Relaxed structures from a DFT study of an adlayer of OH on Mo/Si-terminated tetragonal MoSi2(110)

They can include metastable forms and reference structures, such as a clean host or a free molecule. Learned potentials proposed many of the starting structures, and made any amorphous part.

A slab (H14Mo28O14Si56), relaxed in rev-vdW-DF2 with the first 42 atoms held:
112
Lattice="12.0174 0 0 -6.0044 10.4182 0 0 0 22.5" pbc="T T F"
Si 10.746 0.245 6
Mo 8.155 0.744 6
Si 5.564 1.243 6
Si 3.021 1.733 6
Mo 0.43 2.232 6
Si 9.857 2.732 6
Si 7.314 3.222 6
Mo 4.723 3.721 6
Si 2.132 4.22 6
Si -0.411 4.71 6
Mo -3.002 5.209 6
Si 6.424 5.708 6
Si 3.881 6.198 6
Mo 1.29 6.697 6
Si -1.301 7.197 6
Si -3.844 7.686 6
Mo 5.583 8.186 6
Si 2.992 8.685 6
Si 0.449 9.175 6
Mo -2.142 9.674 6
Si -4.733 10.173 6
Mo 0 0 8.274
Si 9.426 0.499 8.274
Si 6.884 0.989 8.274
Mo 4.293 1.488 8.274
Si 1.702 1.988 8.274
Si -0.841 2.477 8.274
Mo 8.585 2.977 8.274
Si 5.994 3.476 8.274
Si 3.451 3.966 8.274
Mo 0.86 4.465 8.274
Si -1.731 4.964 8.274
Si 7.744 5.454 8.274
Mo 5.153 5.953 8.274
Si 2.562 6.452 8.274
Si 0.019 6.942 8.274
Mo -2.572 7.441 8.274
Si 6.854 7.941 8.274
Si 4.312 8.431 8.274
Mo 1.721 8.93 8.274
Si -0.871 9.429 8.274
Si -3.413 9.919 8.274
Mo 8.151 0.741 10.5
Si 3.049 1.728 10.505
Mo 0.402 2.247 10.495
Si 7.327 3.219 10.518
Mo 4.707 3.701 10.497
Si 2.156 4.251 10.54
Mo 9.007 5.209 10.473
Mo 1.294 6.71 10.464
Si -1.28 7.181 10.545
Si 10.752 0.247 10.565
Si 5.557 1.223 10.622
Si 9.826 2.76 10.57
Si -0.429 4.731 10.582
Si 6.453 5.727 10.551
Si 3.867 6.195 10.618
Si -3.836 7.676 10.59
Mo 5.581 8.188 10.56
Si 3.001 8.671 10.585
Si 0.447 9.175 10.562
Mo -2.152 9.693 10.553
Si -4.754 10.159 10.585
Si 1.745 1.954 12.521
Si 6.012 3.442 12.593
Mo 0.955 4.428 12.699
Mo 5.266 5.887 12.749
Si 0.182 6.871 12.731
Mo -2.475 7.401 12.679
Mo -0.048 0.097 12.763
Si 9.381 0.569 12.764
Si -0.892 2.704 12.786
Mo 8.522 2.973 12.763
Si 7.857 5.493 12.842
Si 4.317 8.249 12.834
Mo 1.766 8.967 12.795
Si 6.78 0.989 12.93
Mo 4.282 1.476 12.904
Si 3.476 4.154 12.911
Si -0.784 9.34 12.932
Si -3.514 9.836 12.882
Si 7.043 7.882 13.134
Si -1.468 5.108 13.351
Si 2.583 6.476 13.454
O 3.071 0.235 14.339
O -0.445 1.841 14.282
O 3.718 3.134 14.327
O 4.879 9.081 14.277
O 9.016 1.386 14.354
O 8.016 4.613 14.395
O 5.955 1.319 14.47
H 0.271 2.449 14.71
O -0.907 9.215 14.725
H 9.886 1.627 14.771
H 2.854 3.057 14.813
O 1.098 3.857 14.843
H 7.115 4.64 14.817
O 5.576 5.859 14.82
O 7.297 7.866 14.798
O 2.104 9.181 14.824
H 4.061 9.319 14.794
H -2.362 10.075 14.913
H 5.749 0.474 14.951
O -1.404 5.039 15.05
O 2.725 6.268 15.126
H -0.173 8.688 15.103
H 2.041 10.106 15.13
H 6.671 7.178 15.177
H 0.353 4.294 15.313
H 4.717 5.804 15.288
H -2.309 4.986 15.42
H 2.211 5.468 15.389

A slab (H14Mo28O14Si56), relaxed in rev-vdW-DF2 with the first 42 atoms held:
112
Lattice="12.0174 0 0 -6.0044 10.4182 0 0 0 22.5" pbc="T T F"
Si 10.746 0.245 6
Mo 8.155 0.744 6
Si 5.564 1.243 6
Si 3.021 1.733 6
Mo 0.43 2.232 6
Si 9.857 2.732 6
Si 7.314 3.222 6
Mo 4.723 3.721 6
Si 2.132 4.22 6
Si -0.411 4.71 6
Mo -3.002 5.209 6
Si 6.424 5.708 6
Si 3.881 6.198 6
Mo 1.29 6.697 6
Si -1.301 7.197 6
Si -3.844 7.686 6
Mo 5.583 8.186 6
Si 2.992 8.685 6
Si 0.449 9.175 6
Mo -2.142 9.674 6
Si -4.733 10.173 6
Mo 0 0 8.274
Si 9.426 0.499 8.274
Si 6.884 0.989 8.274
Mo 4.293 1.488 8.274
Si 1.702 1.988 8.274
Si -0.841 2.477 8.274
Mo 8.585 2.977 8.274
Si 5.994 3.476 8.274
Si 3.451 3.966 8.274
Mo 0.86 4.465 8.274
Si -1.731 4.964 8.274
Si 7.744 5.454 8.274
Mo 5.153 5.953 8.274
Si 2.562 6.452 8.274
Si 0.019 6.942 8.274
Mo -2.572 7.441 8.274
Si 6.854 7.941 8.274
Si 4.312 8.431 8.274
Mo 1.721 8.93 8.274
Si -0.871 9.429 8.274
Si -3.413 9.919 8.274
Mo 8.153 0.754 10.479
Si 3.06 1.714 10.513
Mo 0.405 2.232 10.506
Si 7.327 3.21 10.521
Mo 4.708 3.715 10.493
Si 2.162 4.24 10.539
Mo 9.002 5.201 10.483
Mo 1.313 6.688 10.491
Si -1.295 7.185 10.535
Mo 5.574 8.2 10.54
Si 3.003 8.694 10.528
Mo -2.149 9.673 10.542
Si 10.74 0.258 10.619
Si 9.832 2.744 10.582
Si -0.422 4.723 10.575
Si 6.439 5.725 10.558
Si 3.877 6.206 10.589
Si -3.855 7.672 10.584
Si 0.439 9.181 10.563
Si -4.745 10.156 10.591
Si 5.561 1.216 10.654
Si 1.762 1.994 12.535
Si 6.001 3.427 12.594
Mo 1.772 8.926 12.649
Mo 0.964 4.464 12.7
Si 0.026 6.849 12.662
Mo -2.52 7.355 12.698
Mo 0.047 0.089 12.847
Si -0.87 2.723 12.773
Mo 8.541 2.959 12.771
Si 7.804 5.49 12.836
Mo 5.208 5.898 12.762
Si 4.342 8.336 12.832
Si -3.447 9.768 12.839
Si 9.204 0.51 12.87
Mo 4.268 1.538 12.904
Si 6.768 0.935 12.992
Si 3.478 4.097 12.956
Si 2.579 6.49 13.073
Si 6.967 7.875 13.21
Si -0.706 9.16 13.166
Si -1.548 5.011 13.325
O -0.454 1.726 14.102
O 3.062 0.214 14.281
O 4.905 9.245 14.282
O 9.087 1.391 14.416
O 3.765 3.186 14.443
O 7.987 4.594 14.351
O 5.915 1.291 14.473
O 2.327 7.414 14.573
H 10.03 1.621 14.684
H 7.099 4.606 14.796
O -0.886 9.332 14.823
H 4.188 9.63 14.83
H -2.179 10.09 14.759
H 5.711 0.403 14.935
H 0.566 2.966 14.927
H 2.936 3.031 14.948
O 5.485 5.784 14.861
O 7.065 7.851 14.922
O 0.966 3.878 14.974
O -1.353 4.943 15.027
O -2.46 7.349 14.988
H 1.558 7.165 15.123
H -3.424 7.573 15.22
H -1.84 8.142 15.175
H 0.17 4.42 15.286
H 4.865 5.178 15.301
H 6.407 7.172 15.256
H -1.824 5.723 15.413

A slab (H15Mo28O15Si56), relaxed in rev-vdW-DF2 with the first 42 atoms held:
114
Lattice="12.0174 0 0 -6.0044 10.4182 0 0 0 22.5" pbc="T T F"
Si 10.746 0.245 6
Mo 8.155 0.744 6
Si 5.564 1.243 6
Si 3.021 1.733 6
Mo 0.43 2.232 6
Si 9.857 2.732 6
Si 7.314 3.222 6
Mo 4.723 3.721 6
Si 2.132 4.22 6
Si -0.411 4.71 6
Mo -3.002 5.209 6
Si 6.424 5.708 6
Si 3.881 6.198 6
Mo 1.29 6.697 6
Si -1.301 7.197 6
Si -3.844 7.686 6
Mo 5.583 8.186 6
Si 2.992 8.685 6
Si 0.449 9.175 6
Mo -2.142 9.674 6
Si -4.733 10.173 6
Mo 0 0 8.274
Si 9.426 0.499 8.274
Si 6.884 0.989 8.274
Mo 4.293 1.488 8.274
Si 1.702 1.988 8.274
Si -0.841 2.477 8.274
Mo 8.585 2.977 8.274
Si 5.994 3.476 8.274
Si 3.451 3.966 8.274
Mo 0.86 4.465 8.274
Si -1.731 4.964 8.274
Si 7.744 5.454 8.274
Mo 5.153 5.953 8.274
Si 2.562 6.452 8.274
Si 0.019 6.942 8.274
Mo -2.572 7.441 8.274
Si 6.854 7.941 8.274
Si 4.312 8.431 8.274
Mo 1.721 8.93 8.274
Si -0.871 9.429 8.274
Si -3.413 9.919 8.274
Mo 8.154 0.762 10.511
Si 5.568 1.218 10.549
Mo 4.723 3.715 10.451
Si -0.386 4.713 10.513
Si 6.41 5.7 10.517
Mo 1.307 6.696 10.477
Mo 5.567 8.174 10.509
Si 2.984 8.696 10.535
Mo -2.155 9.671 10.46
Si -4.761 10.167 10.513
Si 10.73 0.243 10.602
Si 3.014 1.748 10.556
Mo 0.436 2.232 10.557
Si 9.847 2.725 10.616
Si 7.315 3.218 10.596
Si 2.174 4.224 10.589
Mo -2.996 5.219 10.564
Si 3.857 6.203 10.572
Si -1.3 7.241 10.582
Si -3.847 7.689 10.611
Si 0.417 9.192 10.634
Si 0.062 6.979 12.635
Si -3.416 9.921 12.565
Mo 4.331 1.462 12.706
Si 5.808 3.482 12.67
Mo 0.864 4.513 12.685
Si -1.602 4.94 12.748
Mo 5.164 5.938 12.688
Mo 1.696 8.933 12.75
Mo -5.969 10.368 12.712
Si 6.891 0.914 12.814
Si 7.651 5.52 12.759
Si 4.264 8.418 12.808
Si 1.782 2.009 12.903
Si -0.964 2.478 12.914
Mo 8.546 3.024 12.892
Mo -2.576 7.408 12.896
Si 6.914 7.944 12.922
Si 9.463 0.486 13.039
Si 2.608 6.361 13.026
Si 3.419 3.913 13.27
O 7.898 4.604 14.184
O 1.077 1.224 14.338
O 7.344 1.812 14.323
O -1.943 5.759 14.276
O 5.025 8.954 14.339
O -4.198 7.879 14.479
O -1.554 8.471 14.515
Si -0.125 9.447 14.501
O -1.207 2.692 14.569
H -2.786 5.294 14.62
O 2.314 7.204 14.587
O 4.908 0.497 14.714
O 9.496 0.524 14.848
H 0.372 1.746 14.805
H 4.466 9.651 14.823
H 8.025 1.282 14.851
H -0.215 3.756 15
O 3.449 3.976 15.008
O 0.611 4.399 14.983
H 6.243 5.149 15.02
O 5.433 5.72 14.995
H 3.168 7.442 15.007
H 10.055 1.347 15.057
H 7.53 7.141 15.056
H 5.432 1.192 15.165
H -2.23 8.758 15.167
H 4.677 5.104 15.251
H 0.271 5.273 15.253
H 2.545 4.092 15.376
H 1.237 8.775 16.136
O 0.452 9.344 16.058

A slab (H15Mo28O15Si56), relaxed in rev-vdW-DF2 with the first 42 atoms held:
114
Lattice="12.0174 0 0 -6.0044 10.4182 0 0 0 22.5" pbc="T T F"
Si 10.746 0.245 6
Mo 8.155 0.744 6
Si 5.564 1.243 6
Si 3.021 1.733 6
Mo 0.43 2.232 6
Si 9.857 2.732 6
Si 7.314 3.222 6
Mo 4.723 3.721 6
Si 2.132 4.22 6
Si -0.411 4.71 6
Mo -3.002 5.209 6
Si 6.424 5.708 6
Si 3.881 6.198 6
Mo 1.29 6.697 6
Si -1.301 7.197 6
Si -3.844 7.686 6
Mo 5.583 8.186 6
Si 2.992 8.685 6
Si 0.449 9.175 6
Mo -2.142 9.674 6
Si -4.733 10.173 6
Mo 0 0 8.274
Si 9.426 0.499 8.274
Si 6.884 0.989 8.274
Mo 4.293 1.488 8.274
Si 1.702 1.988 8.274
Si -0.841 2.477 8.274
Mo 8.585 2.977 8.274
Si 5.994 3.476 8.274
Si 3.451 3.966 8.274
Mo 0.86 4.465 8.274
Si -1.731 4.964 8.274
Si 7.744 5.454 8.274
Mo 5.153 5.953 8.274
Si 2.562 6.452 8.274
Si 0.019 6.942 8.274
Mo -2.572 7.441 8.274
Si 6.854 7.941 8.274
Si 4.312 8.431 8.274
Mo 1.721 8.93 8.274
Si -0.871 9.429 8.274
Si -3.413 9.919 8.274
Mo 8.155 0.755 10.505
Si 5.578 1.218 10.549
Si 3.022 1.735 10.546
Mo 4.727 3.73 10.461
Si -0.403 4.705 10.516
Mo 1.307 6.688 10.481
Mo 5.562 8.17 10.464
Si 2.958 8.7 10.486
Mo -2.148 9.675 10.45
Si -4.762 10.149 10.529
Si 10.729 0.25 10.619
Mo 0.433 2.224 10.576
Si 9.842 2.715 10.62
Si 7.316 3.226 10.606
Si 2.172 4.222 10.579
Mo -2.999 5.212 10.577
Si 6.413 5.726 10.551
Si 3.868 6.206 10.562
Si -1.318 7.235 10.574
Si 0.405 9.191 10.635
Si -3.865 7.701 10.702
Si 0.016 6.966 12.616
Si 4.223 8.449 12.55
Si -3.407 9.835 12.564
Mo 4.343 1.456 12.689
Si 5.762 3.503 12.704
Mo 0.856 4.489 12.687
Mo 1.685 8.915 12.74
Si 6.937 0.885 12.825
Si 1.838 2.053 12.833
Si -1.602 4.893 12.777
Si 7.65 5.613 12.771
Mo 5.148 6.019 12.76
Mo -5.948 10.358 12.75
Mo 8.523 3.004 12.869
Si 2.569 6.317 12.942
Mo -2.536 7.403 12.905
Si -1.013 2.403 12.982
Si 9.51 0.384 13.209
Si 3.418 3.907 13.273
Si 6.569 8.02 13.568
O 7.873 4.538 14.095
O 1.214 1.223 14.243
O -1.967 5.739 14.309
O 7.356 1.784 14.355
O 2.264 7.216 14.451
Si -0.11 9.395 14.524
O 4.851 0.406 14.623
O -4.079 7.648 14.588
O -0.992 2.558 14.722
H -2.81 5.311 14.661
O -1.503 8.354 14.677
O 5.963 9.217 14.741
H 0.521 1.712 14.77
H 8.01 1.267 14.907
O 0.771 4.359 14.895
H 3.116 7.442 14.879
O 9.527 0.339 14.982
H -0.406 3.379 14.981
O 3.365 3.97 14.99
O 5.24 5.737 15.057
H 5.037 9.308 15.053
H 5.275 1.081 15.191
H 2.394 4.132 15.239
H 0.517 5.233 15.235
H 6.099 5.285 15.208
H -1.301 7.535 15.18
H -3.829 8.375 15.196
H 10.109 1.074 15.305
H 4.514 5.047 15.255
H 1.446 9.342 16.134
O 0.476 9.359 16.085

A slab (H15Mo28O15Si56), relaxed in rev-vdW-DF2 with the first 42 atoms held:
114
Lattice="12.0174 0 0 -6.0044 10.4182 0 0 0 22.5" pbc="T T F"
Si 10.746 0.245 6
Mo 8.155 0.744 6
Si 5.564 1.243 6
Si 3.021 1.733 6
Mo 0.43 2.232 6
Si 9.857 2.732 6
Si 7.314 3.222 6
Mo 4.723 3.721 6
Si 2.132 4.22 6
Si -0.411 4.71 6
Mo -3.002 5.209 6
Si 6.424 5.708 6
Si 3.881 6.198 6
Mo 1.29 6.697 6
Si -1.301 7.197 6
Si -3.844 7.686 6
Mo 5.583 8.186 6
Si 2.992 8.685 6
Si 0.449 9.175 6
Mo -2.142 9.674 6
Si -4.733 10.173 6
Mo 0 0 8.274
Si 9.426 0.499 8.274
Si 6.884 0.989 8.274
Mo 4.293 1.488 8.274
Si 1.702 1.988 8.274
Si -0.841 2.477 8.274
Mo 8.585 2.977 8.274
Si 5.994 3.476 8.274
Si 3.451 3.966 8.274
Mo 0.86 4.465 8.274
Si -1.731 4.964 8.274
Si 7.744 5.454 8.274
Mo 5.153 5.953 8.274
Si 2.562 6.452 8.274
Si 0.019 6.942 8.274
Mo -2.572 7.441 8.274
Si 6.854 7.941 8.274
Si 4.312 8.431 8.274
Mo 1.721 8.93 8.274
Si -0.871 9.429 8.274
Si -3.413 9.919 8.274
Si 10.734 0.258 10.546
Mo 8.157 0.764 10.529
Mo 0.43 2.224 10.468
Si 7.37 3.228 10.518
Mo 4.701 3.743 10.495
Si -0.399 4.695 10.522
Mo 1.289 6.676 10.454
Mo 5.551 8.178 10.472
Si 2.956 8.685 10.491
Mo -2.139 9.679 10.485
Si -4.742 10.164 10.52
Si 5.557 1.221 10.569
Si 2.996 1.742 10.616
Si 2.13 4.197 10.552
Mo -2.991 5.213 10.565
Si 6.422 5.752 10.562
Si 3.847 6.202 10.589
Si -1.308 7.227 10.605
Si 0.408 9.177 10.582
Si 9.897 2.712 10.699
Si -3.859 7.703 10.729
Si 6.075 3.481 12.532
Si 4.137 8.339 12.596
Si -3.446 9.92 12.6
Mo 4.348 1.566 12.727
Mo 0.878 4.424 12.705
Si 0.1 6.899 12.662
Mo 1.623 8.9 12.701
Mo 6.024 10.356 12.659
Si 6.858 0.951 12.827
Si -1.575 4.869 12.794
Si 7.686 5.592 12.826
Mo 5.186 5.992 12.762
Mo 8.606 3.013 12.89
Si 3.403 4.028 12.856
Mo -2.508 7.411 12.918
Si 9.519 0.36 12.974
Si -0.779 2.371 13.084
Si 1.671 1.836 13.228
Si 2.548 6.425 13.229
Si 6.494 8.066 13.624
O 7.961 4.653 14.231
O 7.391 1.762 14.327
O -1.915 5.728 14.309
O 10.255 2.729 14.405
O 3.976 3.239 14.372
Si -0.156 9.368 14.516
O 4.838 0.38 14.634
H -2.832 5.263 14.61
O -4.106 7.69 14.572
O 9.481 0.274 14.748
O -1.537 8.339 14.719
H 8.034 1.183 14.83
H 3.189 2.772 14.85
O 5.983 9.337 14.757
H 9.9 1.167 14.992
O 1.915 1.9 14.975
O 0.738 4.485 15.027
H 4.892 4.5 15.034
O 5.361 5.383 15.013
O 2.506 6.465 14.984
H 5.049 9.504 15.027
H 6.327 5.148 15.067
H 5.237 1.031 15.246
H -0.189 4.742 15.224
H -1.319 7.494 15.171
H -3.831 8.408 15.179
H 1.341 5.252 15.271
H 1.273 2.518 15.382
H 3.393 6.402 15.39
H 1.492 9.194 16.047
O 0.531 9.344 16.035

A slab (H15Mo28O15Si56), relaxed in rev-vdW-DF2 with the first 42 atoms held:
114
Lattice="12.0174 0 0 -6.0044 10.4182 0 0 0 22.5" pbc="T T F"
Si 10.746 0.245 6
Mo 8.155 0.744 6
Si 5.564 1.243 6
Si 3.021 1.733 6
Mo 0.43 2.232 6
Si 9.857 2.732 6
Si 7.314 3.222 6
Mo 4.723 3.721 6
Si 2.132 4.22 6
Si -0.411 4.71 6
Mo -3.002 5.209 6
Si 6.424 5.708 6
Si 3.881 6.198 6
Mo 1.29 6.697 6
Si -1.301 7.197 6
Si -3.844 7.686 6
Mo 5.583 8.186 6
Si 2.992 8.685 6
Si 0.449 9.175 6
Mo -2.142 9.674 6
Si -4.733 10.173 6
Mo 0 0 8.274
Si 9.426 0.499 8.274
Si 6.884 0.989 8.274
Mo 4.293 1.488 8.274
Si 1.702 1.988 8.274
Si -0.841 2.477 8.274
Mo 8.585 2.977 8.274
Si 5.994 3.476 8.274
Si 3.451 3.966 8.274
Mo 0.86 4.465 8.274
Si -1.731 4.964 8.274
Si 7.744 5.454 8.274
Mo 5.153 5.953 8.274
Si 2.562 6.452 8.274
Si 0.019 6.942 8.274
Mo -2.572 7.441 8.274
Si 6.854 7.941 8.274
Si 4.312 8.431 8.274
Mo 1.721 8.93 8.274
Si -0.871 9.429 8.274
Si -3.413 9.919 8.274
Mo 4.715 3.72 10.44
Mo 8.151 0.752 10.507
Si 5.56 1.217 10.546
Si 3.019 1.742 10.541
Si -0.383 4.709 10.53
Si 6.414 5.698 10.496
Si 3.881 6.208 10.531
Mo 5.58 8.183 10.498
Si 2.988 8.702 10.535
Mo -2.15 9.665 10.464
Si -4.757 10.174 10.52
Si 10.728 0.245 10.613
Mo 0.419 2.23 10.574
Si 9.835 2.715 10.585
Si 7.299 3.206 10.57
Si 2.165 4.209 10.598
Mo -3 5.22 10.551
Mo 1.308 6.685 10.563
Si -1.305 7.22 10.571
Si -3.842 7.694 10.612
Si 0.425 9.193 10.654
Si -3.386 9.904 12.568
Mo 4.317 1.484 12.694
Si 5.77 3.497 12.666
Mo 0.857 4.5 12.712
Si -1.688 4.876 12.72
Si 7.644 5.518 12.71
Mo 5.194 5.964 12.665
Mo -5.955 10.396 12.733
Si 6.867 0.877 12.783
Si 1.809 2.035 12.844
Mo 8.475 3.003 12.813
Si 2.742 6.371 12.838
Si -0.001 7.087 12.758
Si 4.319 8.475 12.8
Mo 1.733 8.953 12.766
Si -1.01 2.483 12.936
Mo -2.581 7.381 12.923
Si 6.905 7.957 12.909
Si 9.465 0.531 13.077
Si 3.422 3.951 13.287
O 7.829 4.56 14.138
O 0.364 6.016 14.183
O 1.187 1.247 14.307
O 7.314 1.801 14.304
O -2.054 5.677 14.262
O 2.438 7.251 14.446
O 5.022 8.963 14.381
H -2.933 5.227 14.55
O -4.201 7.862 14.465
Si -0.114 9.444 14.503
O -1.544 8.459 14.558
O 4.916 0.505 14.703
O -0.863 2.697 14.741
H 1.122 6.392 14.711
H 7.996 1.294 14.843
H 0.541 1.81 14.817
O 9.492 0.556 14.921
H 6.301 5.141 14.947
H 3.295 7.393 14.899
H 4.46 9.65 14.86
H -0.952 3.626 15.037
O 3.395 4.142 15.036
O 5.505 5.739 14.979
H 7.498 7.131 15.035
H 5.499 1.192 15.091
H 10.061 1.306 15.227
H -2.215 8.729 15.22
H 4.75 5.139 15.26
H 3.27 3.305 15.517
H 1.413 9.173 16.124
O 0.456 9.324 16.068

A slab (H15Mo28O15Si56), relaxed in rev-vdW-DF2 with the first 42 atoms held:
114
Lattice="12.0174 0 0 -6.0044 10.4182 0 0 0 22.5" pbc="T T F"
Si 10.746 0.245 6
Mo 8.155 0.744 6
Si 5.564 1.243 6
Si 3.021 1.733 6
Mo 0.43 2.232 6
Si 9.857 2.732 6
Si 7.314 3.222 6
Mo 4.723 3.721 6
Si 2.132 4.22 6
Si -0.411 4.71 6
Mo -3.002 5.209 6
Si 6.424 5.708 6
Si 3.881 6.198 6
Mo 1.29 6.697 6
Si -1.301 7.197 6
Si -3.844 7.686 6
Mo 5.583 8.186 6
Si 2.992 8.685 6
Si 0.449 9.175 6
Mo -2.142 9.674 6
Si -4.733 10.173 6
Mo 0 0 8.274
Si 9.426 0.499 8.274
Si 6.884 0.989 8.274
Mo 4.293 1.488 8.274
Si 1.702 1.988 8.274
Si -0.841 2.477 8.274
Mo 8.585 2.977 8.274
Si 5.994 3.476 8.274
Si 3.451 3.966 8.274
Mo 0.86 4.465 8.274
Si -1.731 4.964 8.274
Si 7.744 5.454 8.274
Mo 5.153 5.953 8.274
Si 2.562 6.452 8.274
Si 0.019 6.942 8.274
Mo -2.572 7.441 8.274
Si 6.854 7.941 8.274
Si 4.312 8.431 8.274
Mo 1.721 8.93 8.274
Si -0.871 9.429 8.274
Si -3.413 9.919 8.274
Mo 8.161 0.764 10.508
Si 3.019 1.74 10.547
Mo 0.446 2.222 10.523
Mo 4.723 3.712 10.461
Si -0.376 4.731 10.515
Si 6.406 5.715 10.514
Mo 1.294 6.7 10.46
Mo 5.563 8.17 10.491
Mo -2.154 9.67 10.462
Si -4.757 10.156 10.495
Si 10.726 0.242 10.573
Si 5.567 1.211 10.552
Si 9.862 2.728 10.64
Si 7.336 3.23 10.557
Si 2.172 4.238 10.579
Mo -2.995 5.219 10.572
Si 3.836 6.195 10.596
Si -3.854 7.685 10.626
Si 2.973 8.672 10.561
Si 0.424 9.163 10.592
Si -1.257 7.239 10.708
Si 5.916 3.462 12.621
Si -3.431 9.917 12.55
Mo 4.331 1.471 12.711
Mo 0.881 4.443 12.686
Mo 5.178 5.928 12.702
Si 4.301 8.415 12.739
Mo 1.691 8.978 12.728
Mo -5.97 10.395 12.674
Si 6.959 1.05 12.762
Si -1.562 5.021 12.753
Si 7.637 5.523 12.758
Si 1.794 2.015 12.862
Si -0.934 2.492 12.884
Mo 8.59 3.028 12.907
Mo -2.645 7.431 12.893
Si 6.782 7.987 13.007
Si 9.569 0.366 13.118
Si 3.433 3.912 13.147
Si 0.251 6.896 13.096
Si 2.697 6.441 13.307
Si -0.297 9.55 14.13
O 7.892 4.642 14.229
O 1.117 1.23 14.327
O -2.072 5.788 14.25
O 7.406 1.769 14.353
O -1.599 2.825 14.402
H -2.975 5.233 14.534
O -4.278 7.891 14.529
O -1.679 8.608 14.528
O 4.945 0.578 14.744
O 9.538 0.442 14.845
H 8.083 1.189 14.845
H 0.559 1.789 14.907
O 3.58 3.736 14.882
O 0.166 6.781 14.896
H 9.993 1.317 15.046
H -0.245 3.861 15.036
O 0.674 4.254 14.968
H 6.322 5.091 14.994
O 5.456 5.585 14.987
O 2.769 6.585 15.015
H 5.616 1.224 15.066
H -0.781 6.648 15.122
H 7.515 7.122 15.093
H -2.36 9.061 15.068
H 4.751 4.889 15.186
H 0.573 5.246 15.178
O 0.991 9.272 15.185
H 2.729 3.902 15.343
H 3.657 6.827 15.335
H 0.998 8.313 15.449

A slab (H15Mo28O15Si56), relaxed in rev-vdW-DF2 with the first 42 atoms held:
114
Lattice="12.0174 0 0 -6.0044 10.4182 0 0 0 22.5" pbc="T T F"
Si 10.746 0.245 6
Mo 8.155 0.744 6
Si 5.564 1.243 6
Si 3.021 1.733 6
Mo 0.43 2.232 6
Si 9.857 2.732 6
Si 7.314 3.222 6
Mo 4.723 3.721 6
Si 2.132 4.22 6
Si -0.411 4.71 6
Mo -3.002 5.209 6
Si 6.424 5.708 6
Si 3.881 6.198 6
Mo 1.29 6.697 6
Si -1.301 7.197 6
Si -3.844 7.686 6
Mo 5.583 8.186 6
Si 2.992 8.685 6
Si 0.449 9.175 6
Mo -2.142 9.674 6
Si -4.733 10.173 6
Mo 0 0 8.274
Si 9.426 0.499 8.274
Si 6.884 0.989 8.274
Mo 4.293 1.488 8.274
Si 1.702 1.988 8.274
Si -0.841 2.477 8.274
Mo 8.585 2.977 8.274
Si 5.994 3.476 8.274
Si 3.451 3.966 8.274
Mo 0.86 4.465 8.274
Si -1.731 4.964 8.274
Si 7.744 5.454 8.274
Mo 5.153 5.953 8.274
Si 2.562 6.452 8.274
Si 0.019 6.942 8.274
Mo -2.572 7.441 8.274
Si 6.854 7.941 8.274
Si 4.312 8.431 8.274
Mo 1.721 8.93 8.274
Si -0.871 9.429 8.274
Si -3.413 9.919 8.274
Mo 1.291 6.689 10.446
Mo 8.167 0.717 10.525
Si 3.071 1.745 10.491
Mo 0.414 2.237 10.47
Si 7.332 3.211 10.548
Mo 4.724 3.723 10.516
Si 2.145 4.258 10.549
Mo 5.595 8.188 10.51
Si 2.972 8.649 10.521
Mo -2.147 9.693 10.544
Si -4.735 10.164 10.537
Si 10.758 0.242 10.554
Si 5.565 1.227 10.612
Si 9.836 2.726 10.562
Si -0.414 4.734 10.561
Mo -2.998 5.213 10.6
Si 6.441 5.732 10.565
Si 3.842 6.205 10.578
Si -1.266 7.199 10.639
Si -3.831 7.686 10.573
Si 0.43 9.136 10.586
Si 1.782 1.989 12.49
Si 4.212 8.355 12.648
Mo 0.047 0.037 12.728
Mo 8.593 2.903 12.749
Si 6.048 3.543 12.664
Mo 0.897 4.376 12.697
Mo 5.149 6.015 12.726
Mo 1.722 8.906 12.724
Si 9.47 0.377 12.829
Si 6.805 0.997 12.843
Si -0.839 2.468 12.786
Mo -2.593 7.482 12.802
Si -3.45 9.961 12.795
Mo 4.303 1.549 12.889
Si 3.459 4.175 12.89
Si -1.596 5.004 12.877
Si 6.869 7.958 12.887
Si 7.592 5.43 13.019
Si -0.741 9.323 13.033
Si 2.478 6.483 13.331
Si 0.022 6.798 13.388
O -0.323 1.681 14.25
O 3.091 0.265 14.319
O 9.009 1.179 14.305
O 3.695 3.195 14.313
O -2.275 4.181 14.263
O 6.045 1.44 14.38
O 6.408 8.772 14.418
H 0.331 2.366 14.694
O 7.664 5.357 14.722
O -2.749 7.67 14.748
H 8.433 0.564 14.843
H 2.785 3.177 14.767
O 1.128 3.672 14.786
H 9.035 4.662 14.815
O 1.787 9.217 14.844
O -0.741 9.499 14.79
H 5.775 0.606 14.879
O 5.209 6.11 14.898
H -2.289 10.121 14.865
O 2.645 6.494 15.031
H -4.828 8.947 14.988
H 6.723 5.516 15.069
O -0.14 6.727 15.092
H 5.456 7.028 15.128
H 0.195 9.223 15.09
H 3.602 6.245 15.254
H -1.919 7.5 15.251
H 2.255 8.46 15.259
H 0.802 4.322 15.434
H 0.738 6.688 15.53
